Relaxed crystal structures

ErPt (Pnma), relaxed in r2SCAN:
{"group": "Pnma", "cell": {"a": 6.927, "b": 4.46, "c": 5.488}, "sites": [["Er", "4c", 0.1828, 0.25, 0.142], ["Pt", "4c", 0.0437, 0.25, 0.6567]]}
